Relaxed structures from a DFT study of N on O's site in amorphous In-Ga-Zn oxide (In:Ga:Zn = 4:2:3)

They can include metastable forms and reference structures, such as a clean host or a free molecule. Learned potentials proposed many of the starting structures, and made any amorphous part.

A periodic cell (Ga16In32NO95Zn24, charge +1), relaxed in r2SCAN:
168
Lattice="13.0016 0 0 0 13.0016 0 0 0 13.0016" pbc="T T T"
Ga 11.238 10.253 0.024
O 8.47 1.002 0.099
O 0.062 9.812 0.089
In 5.197 1.915 0.267
Zn 10.035 4.454 0.308
O 7.882 8.679 0.302
In 7.553 10.742 0.291
O 9.799 6.314 0.607
O 1.42 12.563 0.597
O 12.38 1.731 0.772
O 3.27 2.458 0.786
O 4.554 7.923 0.805
Ga 2.212 3.928 0.972
O 11.133 11.964 0.957
O 5.676 5.033 1.066
Ga 4.249 9.712 1.099
O 2.85 5.605 1.201
Zn 1.537 7.039 1.338
O 5.644 10.865 1.323
O 12.592 7.105 1.435
Zn 12.694 12.935 1.448
O 10.59 9.401 1.539
Ga 4.448 6.317 1.711
O 6.067 1.132 1.921
In 8.916 7.751 1.922
O 2.758 10.374 1.945
O 11.046 4.11 2.025
In 8.119 1.103 2.146
Ga 12.521 2.964 2.098
O 8.168 11.753 2.092
Zn 5.183 12.479 2.312
O 1.13 3.748 2.437
Ga 11.974 8.523 2.441
Zn 2.102 12.169 2.373
Zn 9.976 11.143 2.507
O 8.299 3.217 2.639
Zn 11.598 5.809 2.817
In 6.716 4.544 2.911
O 7.6 6.491 2.92
O 3.487 0.184 3.115
O 2.391 7.572 3.094
O 10.676 7.491 3.349
O 9.743 0.959 3.389
Zn 2.02 9.373 3.408
O 0.363 12.454 3.377
O 4.883 6.196 3.481
O 8.622 9.286 3.475
O 0.051 9.566 3.469
Zn 3.923 1.979 3.782
In 10.079 3.106 3.846
O 12.279 2.462 3.88
In 7.247 10.757 3.921
O 5.296 3.27 3.958
O 5.704 12.108 4.162
O 12.851 5.689 4.262
Ga 12.52 11.088 4.345
O 10.711 11.239 4.326
In 6.529 7.209 4.542
Zn 0.527 1.024 4.602
In 0.946 3.983 4.601
O 5.983 9.241 4.619
O 2.161 2.306 4.743
In 3.244 6.704 4.756
O 10.181 4.981 5.022
In 9.849 8.58 4.994
O 2.798 10.341 4.977
O 7.039 4.853 5.134
In 3.721 12.245 5.063
In 9.943 0.056 5.285
O 8.03 12.032 5.497
Zn 6.463 0.295 5.562
Ga 6.063 3.314 5.641
O 4.543 1.103 5.661
O 10.007 2.21 5.803
N 2.248 5.256 5.928
O 8.354 7.212 5.894
Ga 8.635 5.316 5.952
In 11.899 5.945 6.039
O 4.948 7.19 6.027
O 1.818 0.01 6.056
O 12.107 0.449 6.088
O 11.484 8.014 6.197
O 12.992 10.72 6.19
O 7.145 1.947 6.261
In 4.714 9.362 6.258
O 12.868 3.428 6.511
Ga 1.748 10.006 6.48
In 2.843 1.773 6.7
Ga 11.604 2.176 6.746
O 9.403 9.748 6.747
O 2.619 8.439 6.791
O 4.68 11.416 6.827
O 1.244 5.866 6.865
O 5.101 3.528 7.212
Zn 3.55 4.605 7.177
Ga 0.456 12.399 7.16
Zn 8.557 11.409 7.342
O 9.442 0.114 7.527
O 8.64 4.423 7.536
In 8.727 2.289 7.582
In 11.479 9.417 7.736
In 8.167 8.338 7.752
Zn 5.454 6.964 7.946
O 6.033 8.994 7.898
O 1.831 11.025 8.007
O 2.281 3.17 8.145
O 11.873 5.545 8.055
In 0.509 4.252 8.395
In 1.922 7.259 8.44
Ga 4.672 12.384 8.377
O 3.711 0.94 8.514
O 10.725 2.298 8.466
O 3.905 6.034 8.519
O 7.195 6.747 8.62
O 12.964 0.188 8.695
O 6.257 0.235 8.89
In 5.564 2.277 8.865
O 9.925 8.296 9.021
O 12.955 8.301 9.026
In 10.857 0.202 9.15
O 11.057 11.017 9.052
O 8.006 10.59 9.169
O 7.547 2.922 9.484
In 8.01 5.108 9.475
In 11.271 6.773 9.57
Ga 2.529 10.384 9.591
O 4.276 11.124 9.722
Zn 2.652 2.063 9.808
O 1.762 5.513 9.832
In 6.061 9.847 9.821
O 2.752 8.578 9.875
Zn 10.78 3.693 9.958
Ga 3.576 5.002 10.044
O 12.657 3.526 10.138
Zn 7.547 12.426 10.108
O 4.2 3.273 10.156
O 9.899 5.352 10.194
In 9.761 9.987 10.331
O 9.084 0.505 10.473
Zn 0.523 12.617 10.478
O 1.252 10.86 10.829
O 1.545 1.237 11.095
O 5.711 8.302 11.059
O 11.806 0.45 11.17
In 0.329 8.724 11.222
O 12.389 6.684 11.318
In 8.263 2.316 11.447
O 6.591 11.281 11.447
O 7.282 5.689 11.454
Zn 0.98 5.642 11.649
O 4.321 5.726 11.555
O 11.098 8.954 11.622
In 3.762 7.879 11.726
In 12.84 2.355 11.8
Zn 4.681 11.623 11.815
O 10.135 3.144 11.917
O 6.408 3.083 12.125
Zn 7.16 7.489 12.051
O 4.303 0.384 12.235
Ga 5.857 4.866 12.233
O 9.494 11.024 12.16
O 1.774 7.475 12.325
In 10.164 0.08 12.401
O 3.577 10.091 12.365
O 0.972 4.003 12.611
Zn 2.509 0.911 12.77
Zn 11.268 7.133 12.79
Zn 1.736 10.752 12.902

A periodic cell (Ga16In32NO95Zn24, charge +1), relaxed in HSE06:
168
Lattice="13.0016 0 0 0 13.0016 0 0 0 13.0016" pbc="T T T"
Ga 11.238 10.248 0.02
O 8.501 1.011 0.095
O 0.057 9.808 0.059
In 5.189 1.903 0.269
Zn 10.002 4.457 0.343
O 7.87 8.67 0.325
In 7.549 10.722 0.299
O 9.807 6.33 0.627
O 1.433 12.564 0.596
O 12.414 1.754 0.764
O 3.273 2.468 0.766
O 4.534 7.926 0.808
O 11.142 11.971 0.923
Ga 2.211 3.931 0.974
O 5.699 5.057 1.07
Ga 4.234 9.715 1.093
O 2.856 5.602 1.215
Zn 1.55 7.047 1.345
O 5.625 10.876 1.279
Zn 12.701 12.946 1.427
O 12.599 7.125 1.452
O 10.597 9.412 1.544
Ga 4.455 6.317 1.707
O 6.093 1.121 1.893
In 8.911 7.75 1.935
O 11.052 4.112 2.034
O 2.756 10.366 1.954
In 8.129 1.136 2.123
Ga 12.528 2.974 2.102
O 8.165 11.729 2.089
Zn 5.22 12.471 2.326
O 1.137 3.751 2.445
Zn 2.115 12.169 2.37
Ga 11.964 8.531 2.458
Zn 9.99 11.168 2.492
O 8.31 3.246 2.624
Zn 11.616 5.819 2.81
In 6.722 4.552 2.918
O 7.597 6.499 2.94
O 3.509 0.167 3.123
O 2.385 7.571 3.122
O 9.71 0.99 3.393
O 10.672 7.491 3.351
Zn 2.016 9.374 3.422
O 0.374 12.462 3.368
O 4.885 6.203 3.478
O 8.633 9.27 3.502
O 0.043 9.577 3.475
Zn 3.919 1.972 3.798
In 10.081 3.119 3.847
O 12.276 2.468 3.875
O 5.314 3.253 3.946
In 7.285 10.755 3.95
O 5.728 12.087 4.171
O 12.832 5.666 4.282
Ga 12.529 11.106 4.345
O 10.731 11.307 4.303
In 6.52 7.223 4.541
Zn 0.525 1.028 4.598
In 0.948 3.986 4.614
In 3.253 6.683 4.747
O 6.014 9.25 4.654
O 2.156 2.312 4.758
O 10.166 4.975 5.047
In 9.827 8.519 5.011
O 2.812 10.343 4.988
O 7.032 4.835 5.132
In 3.741 12.232 5.059
In 9.945 0.077 5.274
O 8.055 12.035 5.499
Zn 6.474 0.282 5.572
Ga 6.062 3.297 5.633
O 4.541 1.088 5.655
O 10.006 2.212 5.798
N 2.244 5.27 5.928
O 8.331 7.194 5.909
Ga 8.615 5.303 5.961
In 11.891 5.927 6.049
O 4.939 7.202 6.011
O 1.826 0.005 6.059
O 12.116 0.472 6.084
O 11.461 7.993 6.211
O 0.006 10.73 6.183
O 7.139 1.939 6.28
In 4.725 9.363 6.27
O 12.84 3.456 6.515
Ga 1.767 10.032 6.493
In 2.85 1.752 6.696
Ga 11.597 2.184 6.747
O 9.389 9.713 6.745
O 2.634 8.473 6.831
O 4.684 11.412 6.831
O 1.269 5.872 6.856
Ga 0.452 12.405 7.149
O 5.076 3.496 7.188
Zn 3.533 4.592 7.189
Zn 8.6 11.395 7.342
O 9.453 0.119 7.52
O 8.611 4.408 7.538
In 8.73 2.29 7.577
In 11.463 9.392 7.744
In 8.161 8.325 7.765
Zn 5.454 6.96 7.933
O 6.036 8.986 7.909
O 1.837 11.043 8.018
O 2.257 3.151 8.118
O 11.912 5.575 8.063
In 0.507 4.254 8.397
In 1.925 7.261 8.436
Ga 4.667 12.377 8.382
O 3.715 0.935 8.502
O 10.714 2.298 8.462
O 3.908 6.029 8.514
O 7.195 6.732 8.614
O 12.935 0.167 8.685
In 5.566 2.274 8.843
O 6.242 0.236 8.898
O 9.922 8.291 9.028
O 12.95 8.308 9.031
O 11.022 11.009 9.022
In 10.847 0.206 9.142
O 8.003 10.572 9.178
O 7.532 2.921 9.49
In 8.005 5.102 9.477
In 11.27 6.775 9.574
Ga 2.528 10.377 9.593
O 4.28 11.108 9.716
Zn 2.662 2.064 9.788
O 1.771 5.509 9.819
In 6.058 9.841 9.824
O 2.733 8.572 9.883
Zn 10.774 3.687 9.988
Ga 3.585 5.008 10.042
O 4.204 3.28 10.117
O 12.655 3.522 10.139
O 9.895 5.359 10.147
Zn 7.538 12.413 10.102
In 9.764 9.987 10.325
O 9.073 0.502 10.469
Zn 0.512 12.621 10.464
O 1.248 10.863 10.819
O 1.549 1.239 11.081
O 5.695 8.31 11.064
O 11.793 0.468 11.161
In 0.326 8.72 11.214
O 12.38 6.694 11.318
In 8.245 2.31 11.447
O 7.271 5.688 11.447
O 6.599 11.261 11.45
Zn 0.976 5.647 11.633
O 4.325 5.722 11.555
O 11.092 8.962 11.616
In 3.752 7.881 11.728
In 12.872 2.357 11.795
Zn 4.699 11.612 11.835
O 10.071 3.186 11.912
O 6.398 3.076 12.145
Zn 7.141 7.49 12.057
O 4.313 0.378 12.239
Ga 5.86 4.861 12.239
O 9.487 11.014 12.152
O 1.772 7.475 12.32
In 10.154 0.058 12.372
O 3.565 10.088 12.363
O 0.983 4.01 12.607
Zn 2.518 0.908 12.755
Zn 11.276 7.152 12.806
Zn 1.726 10.757 12.889

A periodic cell (Ga16In32O96Zn24), relaxed in r2SCAN:
168
Lattice="13.0016 0 0 0 13.0016 0 0 0 13.0016" pbc="T T T"
O 0.051 9.901 0.026
O 8.466 0.993 0.06
In 5.231 1.875 0.27
O 7.839 8.646 0.35
In 7.577 10.699 0.276
Zn 9.972 4.434 0.389
O 9.787 6.299 0.629
O 1.402 12.598 0.575
O 12.363 1.727 0.785
O 3.308 2.43 0.82
O 4.388 7.941 0.913
O 11.106 11.964 0.935
Ga 2.258 3.909 0.987
O 5.702 5.121 1.09
Ga 4.25 9.742 1.145
O 2.862 5.591 1.224
Zn 1.535 7.019 1.365
O 12.586 7.108 1.426
O 5.693 10.833 1.363
Zn 12.659 12.913 1.438
O 10.629 9.374 1.493
Ga 4.435 6.334 1.799
O 6.095 1.086 1.926
In 8.876 7.731 1.925
O 11.077 4.119 2.041
In 8.152 1.091 2.106
Ga 12.536 2.954 2.109
O 8.207 11.777 2.056
O 2.882 10.433 2.157
Zn 2.092 12.183 2.331
Zn 5.184 12.446 2.33
O 1.154 3.717 2.435
O 8.344 3.252 2.549
Ga 11.963 8.512 2.456
Zn 9.983 11.049 2.499
Zn 11.648 5.83 2.794
In 6.743 4.54 2.895
O 7.598 6.484 3.008
O 3.48 0.173 3.101
O 2.251 7.529 3.156
O 9.767 1.017 3.357
O 10.668 7.468 3.351
O 8.762 9.372 3.405
O 0.069 9.581 3.444
O 0.373 12.458 3.359
Zn 2.043 9.353 3.451
O 4.8 6.223 3.582
Zn 3.92 1.965 3.724
In 10.088 3.134 3.828
In 7.303 10.776 3.826
O 12.292 2.487 3.901
O 5.343 3.216 3.878
O 5.641 11.955 4.168
O 12.899 5.686 4.27
Ga 12.527 11.09 4.329
O 10.738 11.307 4.307
Zn 0.545 1.012 4.582
In 0.973 3.973 4.588
In 6.452 7.111 4.641
O 6.242 9.19 4.646
O 2.136 2.268 4.752
In 3.09 6.808 4.877
O 10.168 4.997 5.04
In 9.749 8.507 5.021
In 3.687 12.179 5.037
In 9.951 0.075 5.237
O 7.007 4.781 5.165
O 2.984 10.126 5.174
O 8.03 12.075 5.414
O 4.564 1.078 5.531
Ga 6.01 3.221 5.601
Zn 6.379 0.16 5.678
O 2.383 5.091 5.71
O 10.006 2.214 5.773
O 8.317 7.156 5.921
Ga 8.597 5.283 5.988
In 11.863 5.948 5.994
O 1.903 12.943 6.032
O 12.207 0.493 6.07
O 4.757 7.417 6.057
O 11.485 8.011 6.117
In 5.015 9.568 6.221
O 0.027 10.696 6.155
O 7.031 1.889 6.436
O 12.73 3.603 6.541
Ga 1.693 9.738 6.484
O 1.899 7.947 6.596
In 2.943 1.743 6.658
Ga 11.611 2.176 6.707
O 9.309 9.68 6.756
O 4.945 11.598 6.816
O 4.907 3.424 7.083
Ga 0.552 12.32 7.12
Zn 3.424 4.612 7.185
Zn 8.516 11.401 7.261
O 9.509 0.102 7.436
O 8.766 4.343 7.52
In 8.759 2.23 7.583
In 11.441 9.428 7.678
In 8.174 8.188 7.941
O 1.945 10.842 7.925
O 12.728 5.965 7.953
Zn 5.295 7.058 7.97
O 6.037 8.956 7.96
O 2.228 3.11 8.082
O 7.049 6.441 8.272
O 3.686 0.886 8.47
O 10.792 2.242 8.455
In 0.474 4.075 8.498
O 3.767 6.038 8.47
In 1.662 7.188 8.539
Ga 4.742 12.382 8.473
O 12.998 0.063 8.654
In 5.612 2.327 8.759
O 10.157 8.155 8.781
O 6.219 0.348 9.041
O 7.946 10.92 9.038
In 10.871 0.109 9.108
O 12.952 8.432 9.127
O 10.985 10.953 9.077
In 8.022 5.11 9.431
O 7.564 2.945 9.472
In 11.437 6.736 9.501
Ga 2.592 10.306 9.57
O 4.32 11.072 9.731
Zn 2.735 2.023 9.78
O 10.016 5.314 9.876
O 1.743 5.41 9.87
O 2.715 8.496 9.858
In 6.275 9.787 9.91
O 4.223 3.288 10.05
Zn 10.694 3.556 10.034
Ga 3.587 5.014 10.039
Zn 7.585 12.491 10.129
O 12.581 3.531 10.225
O 8.014 8.534 10.193
In 9.636 9.82 10.279
O 9.138 0.589 10.441
Zn 0.556 12.608 10.452
O 1.318 10.879 10.772
O 1.587 1.238 11.063
O 11.846 0.448 11.152
O 5.554 8.368 11.193
In 0.293 8.742 11.246
O 12.388 6.63 11.329
In 8.202 2.327 11.445
O 7.318 5.681 11.389
O 6.628 11.329 11.489
O 4.317 5.704 11.56
O 11.081 8.895 11.62
Zn 0.975 5.621 11.704
In 12.896 2.305 11.83
Zn 7.303 7.605 11.785
In 3.7 7.871 11.79
Zn 4.706 11.585 11.779
O 10.034 3.213 11.925
O 9.52 11.005 12.106
O 4.319 0.359 12.234
O 6.391 3.129 12.177
In 10.154 0.05 12.342
Ga 5.897 4.943 12.253
O 1.726 7.46 12.351
O 3.523 10.153 12.451
O 1.031 3.953 12.614
Zn 2.544 0.911 12.757
Zn 11.206 7.15 12.753
Zn 1.716 10.834 12.797
Ga 11.199 10.254 12.967

A periodic cell (Ga16In32NO95Zn24, net moment 1 μB), relaxed in r2SCAN:
168
Lattice="13.0016 0 0 0 13.0016 0 0 0 13.0016" pbc="T T T"
Ga 11.281 10.208 0.024
O 8.558 1.025 0.091
In 5.168 1.88 0.205
O 7.86 8.638 0.235
Zn 10.021 4.478 0.34
In 7.518 10.692 0.294
O 9.765 6.341 0.527
O 1.428 12.567 0.626
O 12.333 1.717 0.783
O 3.26 2.416 0.802
O 4.564 7.902 0.842
O 11.153 11.923 0.95
Ga 2.195 3.877 1.038
O 5.781 5.029 1.008
Ga 4.245 9.684 1.209
O 2.898 5.513 1.31
O 12.607 7.139 1.333
Zn 1.526 6.941 1.427
O 5.697 10.758 1.493
Zn 12.684 12.925 1.462
Ga 4.519 6.252 1.647
O 10.644 9.371 1.553
O 6.015 0.98 1.795
In 8.9 7.74 1.872
O 10.963 4.08 2.036
O 8.177 11.729 2.047
In 8.051 0.98 2.098
Ga 12.466 2.994 2.081
O 2.89 10.332 2.235
Zn 5.054 12.429 2.337
Zn 2.044 12.045 2.383
O 1.076 3.73 2.479
Ga 11.977 8.394 2.46
Zn 9.973 11.097 2.476
O 8.193 3.063 2.592
In 6.731 4.51 2.91
O 7.632 6.464 2.923
O 3.377 0.145 3.146
O 2.313 7.493 3.162
Zn 11.082 5.627 3.309
O 9.679 0.788 3.377
O 4.964 6.17 3.421
O 10.621 7.504 3.399
O 8.549 9.29 3.383
O 0.296 12.342 3.377
O 0.044 9.429 3.538
Zn 2.034 9.288 3.586
Zn 3.837 1.947 3.8
In 9.978 2.878 3.779
In 7.162 10.766 3.836
O 12.218 2.402 3.859
O 5.271 3.197 3.91
O 5.613 12.086 4.171
O 12.754 5.669 4.312
O 10.651 11.071 4.332
Ga 12.479 10.967 4.377
In 6.527 7.219 4.534
Zn 0.484 0.933 4.57
O 2.06 2.27 4.748
In 0.76 3.896 4.651
O 9.934 4.779 4.652
In 3.311 6.552 4.664
O 6.038 9.242 4.7
In 9.778 8.714 4.958
O 6.958 4.819 5.107
In 3.637 12.188 5.092
O 2.863 10.172 5.206
In 9.897 12.929 5.305
O 7.955 11.998 5.493
O 4.443 1.113 5.631
Ga 5.982 3.276 5.617
Zn 6.315 0.159 5.724
N 2.332 5.037 5.717
O 9.974 2.096 5.791
Ga 8.632 5.267 5.806
O 8.375 7.174 5.823
O 12.048 0.348 6.017
In 12.789 6.765 5.974
O 4.84 7.247 5.995
O 1.777 12.967 6.021
O 12.909 10.645 6.198
O 11.32 8.114 6.269
O 1.485 7.865 6.444
In 4.803 9.466 6.361
O 6.939 1.888 6.476
O 12.896 3.274 6.627
In 2.76 1.736 6.704
Ga 11.582 2.055 6.743
Ga 1.785 9.718 6.676
O 9.339 9.78 6.766
O 4.929 11.603 6.814
Ga 0.429 12.298 7.128
O 5.041 3.626 7.168
Zn 3.455 4.651 7.197
O 8.659 4.371 7.384
Zn 8.433 11.39 7.383
O 9.403 0.064 7.533
In 8.717 2.246 7.542
In 8.24 8.224 7.719
In 11.462 9.59 7.728
O 3.256 9.114 7.846
Zn 5.411 7.007 7.892
O 6.214 8.993 7.885
O 12.936 6.014 7.954
O 1.607 11.031 7.994
O 2.338 3.155 8.172
Ga 4.742 12.411 8.448
O 3.742 0.941 8.492
O 10.697 2.27 8.456
In 0.537 4.087 8.484
O 3.838 6.095 8.503
O 7.152 6.662 8.535
In 1.887 7.289 8.539
O 12.915 0.278 8.579
In 5.647 2.306 8.707
O 6.286 0.276 9.014
O 9.94 8.287 9.014
O 12.878 8.507 9.062
O 11.032 11.063 9.139
In 10.833 0.195 9.16
In 8.095 5.083 9.344
O 8.021 10.643 9.256
O 7.613 2.944 9.446
In 11.485 6.841 9.387
Ga 2.6 10.266 9.398
O 10.098 5.378 9.675
O 4.332 11.075 9.705
In 6.109 9.818 9.815
Zn 2.831 2.058 9.865
O 1.83 5.427 9.902
Zn 10.739 3.626 9.978
Ga 3.643 5.012 10.05
O 4.339 3.307 10.095
O 12.612 3.55 10.197
O 2.393 8.541 10.212
Zn 7.561 12.408 10.202
Zn 0.609 12.697 10.3
In 9.774 9.926 10.368
O 9.101 0.508 10.494
O 1.524 11.095 10.712
O 5.658 8.267 11.026
O 1.579 1.31 11.063
O 11.843 0.472 11.153
O 12.436 6.657 11.241
In 0.412 8.656 11.256
In 8.26 2.296 11.429
O 7.38 5.649 11.357
O 6.546 11.264 11.499
O 4.4 5.719 11.563
Zn 1.008 5.606 11.7
O 11.095 8.897 11.669
Zn 4.612 11.606 11.748
In 12.867 2.328 11.821
O 10.049 3.289 11.841
In 3.733 7.861 11.819
Zn 7.165 7.45 11.962
O 4.253 0.394 12.118
O 6.425 3.046 12.117
Ga 5.95 4.841 12.172
O 9.484 10.996 12.173
In 10.201 0.027 12.386
O 1.795 7.337 12.475
O 3.59 10.099 12.492
O 0.954 3.966 12.674
Zn 1.766 10.903 12.661
Zn 2.486 0.9 12.759
Zn 11.319 7.096 12.763
O 0.13 9.921 12.927

A periodic cell (Ga16In32NO95Zn24, net moment 1 μB), relaxed in HSE06:
168
Lattice="13.0016 0 0 0 13.0016 0 0 0 13.0016" pbc="T T T"
O 8.589 1.032 0.085
In 5.167 1.871 0.216
O 7.844 8.636 0.258
In 7.507 10.681 0.3
Zn 9.986 4.465 0.383
O 9.752 6.335 0.565
O 1.443 12.568 0.63
O 12.358 1.735 0.786
O 3.267 2.43 0.787
O 4.539 7.903 0.841
O 11.161 11.926 0.917
Ga 2.195 3.876 1.05
O 5.797 5.041 1.007
Ga 4.232 9.689 1.201
O 2.902 5.51 1.32
O 12.622 7.193 1.32
Zn 1.535 6.942 1.432
Zn 12.692 12.926 1.441
O 10.652 9.385 1.549
O 5.681 10.762 1.462
Ga 4.525 6.25 1.634
O 6.038 0.977 1.785
In 8.885 7.738 1.883
O 8.172 11.717 2.042
In 8.063 0.995 2.076
Ga 12.474 3 2.093
O 10.972 4.079 2.054
O 2.882 10.319 2.235
Zn 2.059 12.046 2.382
Zn 5.09 12.424 2.352
O 1.085 3.727 2.497
Ga 11.967 8.407 2.467
Zn 9.986 11.114 2.456
O 8.199 3.082 2.57
In 6.735 4.511 2.915
O 7.624 6.469 2.937
O 3.4 0.123 3.165
O 2.293 7.484 3.194
Zn 11.083 5.622 3.349
O 9.649 0.813 3.381
O 4.969 6.183 3.408
O 10.622 7.503 3.396
O 8.562 9.277 3.403
O 0.306 12.347 3.372
O 0.034 9.448 3.531
Zn 2.028 9.287 3.592
Zn 3.83 1.937 3.826
In 9.973 2.883 3.777
O 12.216 2.411 3.863
O 5.274 3.191 3.909
In 7.202 10.766 3.871
O 5.635 12.063 4.181
O 10.657 11.126 4.309
O 12.745 5.651 4.373
Ga 12.475 10.983 4.373
In 6.524 7.228 4.531
Zn 0.48 0.928 4.572
In 3.332 6.535 4.646
In 0.763 3.885 4.669
O 9.907 4.767 4.654
O 6.075 9.247 4.733
O 2.046 2.25 4.772
In 9.767 8.666 4.97
O 6.947 4.812 5.101
In 3.654 12.178 5.098
O 2.872 10.167 5.218
In 9.905 12.945 5.293
O 7.981 12 5.494
O 4.441 1.1 5.639
Ga 5.986 3.264 5.612
Zn 6.33 0.156 5.717
N 2.363 5.024 5.691
O 9.982 2.094 5.788
Ga 8.61 5.252 5.81
O 8.368 7.157 5.83
O 12.058 0.359 6.008
In 12.789 6.76 6.013
O 4.839 7.256 5.976
O 1.8 12.939 6.051
O 12.887 10.65 6.189
O 11.327 8.114 6.266
O 6.963 1.885 6.448
In 4.82 9.469 6.372
O 1.462 7.867 6.505
O 12.882 3.285 6.64
In 2.761 1.708 6.712
Ga 11.583 2.052 6.748
Ga 1.803 9.709 6.686
O 9.335 9.747 6.758
O 4.935 11.602 6.818
Ga 0.421 12.28 7.119
O 5.047 3.6 7.164
Zn 3.457 4.629 7.215
O 8.631 4.354 7.381
Zn 8.475 11.376 7.38
O 9.419 0.065 7.525
In 8.722 2.243 7.53
In 8.235 8.207 7.719
In 11.464 9.577 7.727
Zn 5.408 7.003 7.877
O 6.224 8.98 7.892
O 3.276 9.13 7.851
O 12.926 6.004 7.976
O 1.55 10.981 8.008
O 2.318 3.145 8.153
Ga 4.761 12.423 8.444
O 3.752 0.945 8.495
O 10.689 2.264 8.453
In 0.527 4.082 8.489
O 3.828 6.103 8.498
O 7.151 6.642 8.516
O 12.891 0.266 8.559
In 1.885 7.297 8.562
In 5.654 2.317 8.713
O 6.291 0.298 9.013
O 9.926 8.276 9.009
O 12.839 8.487 9.091
O 11.008 11.053 9.115
In 10.826 0.193 9.156
In 8.088 5.077 9.341
O 8.021 10.631 9.26
In 11.463 6.831 9.399
Ga 2.611 10.294 9.397
O 7.609 2.947 9.451
O 10.087 5.365 9.631
O 4.372 11.072 9.682
In 6.116 9.813 9.811
Zn 2.842 2.079 9.852
O 1.838 5.435 9.898
Zn 10.733 3.624 9.992
O 4.344 3.333 10.069
Ga 3.652 5.036 10.052
O 12.61 3.553 10.203
O 2.359 8.575 10.213
Zn 7.559 12.398 10.197
Zn 0.628 12.762 10.277
In 9.777 9.914 10.354
O 9.096 0.508 10.492
O 1.681 11.264 10.693
O 5.641 8.28 11.024
O 11.834 0.503 11.143
O 1.585 1.368 11.069
O 7.361 5.656 11.346
O 12.407 6.627 11.251
In 0.385 8.583 11.262
In 8.251 2.292 11.43
O 6.556 11.25 11.502
O 4.406 5.729 11.566
Zn 0.997 5.587 11.689
O 11.038 8.856 11.676
Zn 4.612 11.597 11.732
In 12.874 2.343 11.831
O 9.998 3.323 11.84
In 3.721 7.881 11.819
Zn 7.139 7.456 11.971
O 4.269 0.382 12.144
O 6.415 3.035 12.125
Ga 5.951 4.834 12.173
O 9.494 10.989 12.153
In 10.201 0.014 12.361
O 1.796 7.323 12.458
O 3.582 10.088 12.486
Zn 1.76 10.928 12.611
Zn 2.496 0.899 12.747
O 0.943 3.972 12.699
Zn 11.293 7.096 12.785
O 0.102 9.968 12.783
Ga 11.256 10.199 12.997
